Relaxed structures: Pnma IrGe(001) on P4/nmm WO3(001)

3 cells of IrGe(001) on 2 of WO3(001), with [100] along [100]; the film is strained by −0.4% and −4.6% in the plane and +2.6% along its normal. The learned potential PET-MAD placed the film on the substrate, for up to three pairs of terminations. DFT then relaxed up to 6 Å on each side of the interface, with the rest of the substrate held and the rest of the film rigid, and the same atoms of each slab alone.

The interface (24 Ge, 24 Ir, 72 O and 24 W atoms), relaxed in r2SCAN+rVV10:
144
Lattice="5.3025 0 0 0 10.6049 0 0 0 50.4" pbc="T T F"
O 0 2.65 7.066
O 0 7.953 7.066
W 0.006 2.653 8.75
W 0.006 7.955 8.75
O 1.351 1.299 9.025
O 3.949 1.298 9.027
O 1.346 4.006 9.015
O 3.942 3.998 9.015
O 1.351 6.601 9.025
O 3.949 6.601 9.027
O 1.346 9.309 9.015
O 3.942 9.301 9.015
W 2.656 0.001 9.442
W 2.656 5.304 9.442
O 5.3 2.655 11.073
O 5.3 7.958 11.073
O 2.653 5.3 11.159
O 2.653 10.602 11.159
W 0 2.651 12.828
W 0 7.954 12.828
O 1.326 1.326 13.085
O 3.977 1.326 13.085
O 1.326 3.977 13.085
O 3.977 3.977 13.085
O 1.326 6.628 13.085
O 3.977 6.628 13.085
O 1.326 9.279 13.085
O 3.977 9.279 13.085
W 2.651 0 13.341
W 2.651 5.302 13.341
O 0 2.651 14.995
O 0 7.954 14.995
O 2.651 0 15.094
O 2.651 5.302 15.094
W 0 2.651 16.748
W 0 7.954 16.748
O 1.326 1.326 17.005
O 3.977 1.326 17.005
O 1.326 3.977 17.005
O 3.977 3.977 17.005
O 1.326 6.628 17.005
O 3.977 6.628 17.005
O 1.326 9.279 17.005
O 3.977 9.279 17.005
W 2.651 0 17.261
W 2.651 5.302 17.261
O 0 2.651 18.916
O 0 7.954 18.916
O 2.651 0 19.015
O 2.651 5.302 19.015
W 0 2.651 20.669
W 0 7.954 20.669
O 1.326 1.326 20.925
O 3.977 1.326 20.925
O 1.326 3.977 20.925
O 3.977 3.977 20.925
O 1.326 6.628 20.925
O 3.977 6.628 20.925
O 1.326 9.279 20.925
O 3.977 9.279 20.925
W 2.651 0 21.182
W 2.651 5.302 21.182
O 0 2.651 22.836
O 0 7.954 22.836
O 2.651 0 22.935
O 2.651 5.302 22.935
W 0 2.651 24.589
W 0 7.954 24.589
O 1.326 1.326 24.846
O 3.977 1.326 24.846
O 1.326 3.977 24.846
O 3.977 3.977 24.846
O 1.326 6.628 24.846
O 3.977 6.628 24.846
O 1.326 9.279 24.846
O 3.977 9.279 24.846
W 2.653 -0.001 25.107
W 2.653 5.303 25.108
O 5.271 7.956 26.712
O 5.286 2.654 26.791
O 2.659 0.036 26.886
O 2.662 5.266 26.887
W 0.02 7.952 28.438
W 0.014 2.648 28.512
O 1.22 6.537 28.743
O 1.434 9.16 28.728
O 3.914 6.739 28.811
O 4.125 9.369 28.828
O 1.212 1.25 28.921
O 1.398 3.858 28.926
O 3.915 1.439 28.971
O 4.103 4.047 28.982
W 2.666 5.319 29.01
W 2.673 10.583 29.005
O 2.547 5.517 30.765
O 2.554 10.382 30.762
Ge 0.039 7.955 31.58
Ge 5.096 0.826 31.999
Ge 5.085 4.479 32.013
Ir 1.552 6.121 32.436
Ir 1.553 9.787 32.429
Ir 1.451 2.655 32.672
Ir 4.064 2.645 33.108
Ir 4.193 6.448 33.153
Ir 4.194 9.468 33.151
Ge 2.567 0.828 33.935
Ge 2.574 4.476 33.935
Ge 2.394 7.957 33.931
Ge 0.485 2.654 34.922
Ge 0.504 6.197 34.918
Ge 0.501 9.715 34.918
Ir 4.181 0.892 35.748
Ir 4.182 4.419 35.749
Ir 4.138 7.957 35.782
Ir 1.526 0.883 36.273
Ir 1.526 4.424 36.274
Ir 1.5 7.957 36.291
Ge 3.149 2.656 37.139
Ge 3.149 6.191 37.139
Ge 3.149 9.726 37.139
Ge 5.163 0.874 38.113
Ge 5.163 4.409 38.113
Ge 5.163 7.944 38.113
Ir 1.507 2.644 38.972
Ir 1.507 6.179 38.972
Ir 1.507 9.714 38.972
Ir 4.155 2.642 39.495
Ir 4.155 6.176 39.495
Ir 4.155 9.711 39.495
Ge 2.538 0.877 40.36
Ge 2.538 4.412 40.36
Ge 2.538 7.947 40.36
Ge 0.479 2.646 41.311
Ge 0.479 6.181 41.311
Ge 0.479 9.716 41.311
Ir 4.196 0.881 42.181
Ir 4.196 4.416 42.181
Ir 4.196 7.951 42.181
Ir 1.503 0.878 42.652
Ir 1.503 4.413 42.652
Ir 1.503 7.948 42.652
Ge 3.09 2.648 43.4
Ge 3.09 6.183 43.4
Ge 3.09 9.718 43.4

The strained slab of Pnma IrGe(001) alone (24 Ge and 24 Ir atoms), relaxed in r2SCAN+rVV10:
48
Lattice="5.3025 0 0 0 10.6049 0 0 0 25.6" pbc="T T F"
Ge 0.126 4.43 6.904
Ge 5.282 0.972 7.292
Ge 5.237 7.901 7.331
Ir 1.599 2.696 7.958
Ir 1.594 6.186 7.963
Ir 1.563 9.726 8.001
Ir 4.191 2.903 8.371
Ir 4.193 5.942 8.37
Ir 4.189 9.764 8.436
Ge 2.688 7.919 9.244
Ge 2.659 0.952 9.253
Ge 2.529 4.434 9.38
Ge 0.524 2.664 10.238
Ge 0.526 6.211 10.239
Ge 0.58 9.738 10.263
Ir 4.243 0.889 11.109
Ir 4.246 4.439 11.138
Ir 4.245 7.988 11.111
Ir 1.589 0.914 11.617
Ir 1.589 7.959 11.62
Ir 1.59 4.436 11.653
Ge 3.219 2.672 12.495
Ge 3.219 6.207 12.495
Ge 3.219 9.742 12.495
Ge 5.232 0.889 13.469
Ge 5.232 4.424 13.469
Ge 5.232 7.959 13.469
Ir 1.577 2.66 14.328
Ir 1.577 6.195 14.328
Ir 1.577 9.729 14.328
Ir 4.224 2.657 14.851
Ir 4.224 6.192 14.851
Ir 4.224 9.727 14.851
Ge 2.607 0.892 15.716
Ge 2.607 4.427 15.716
Ge 2.607 7.962 15.716
Ge 0.549 2.662 16.667
Ge 0.549 6.197 16.667
Ge 0.549 9.732 16.667
Ir 4.266 0.897 17.537
Ir 4.266 4.431 17.537
Ir 4.266 7.966 17.537
Ir 1.572 0.894 18.008
Ir 1.572 4.429 18.008
Ir 1.572 7.964 18.008
Ge 3.159 2.663 18.755
Ge 3.159 6.198 18.755
Ge 3.159 9.733 18.755
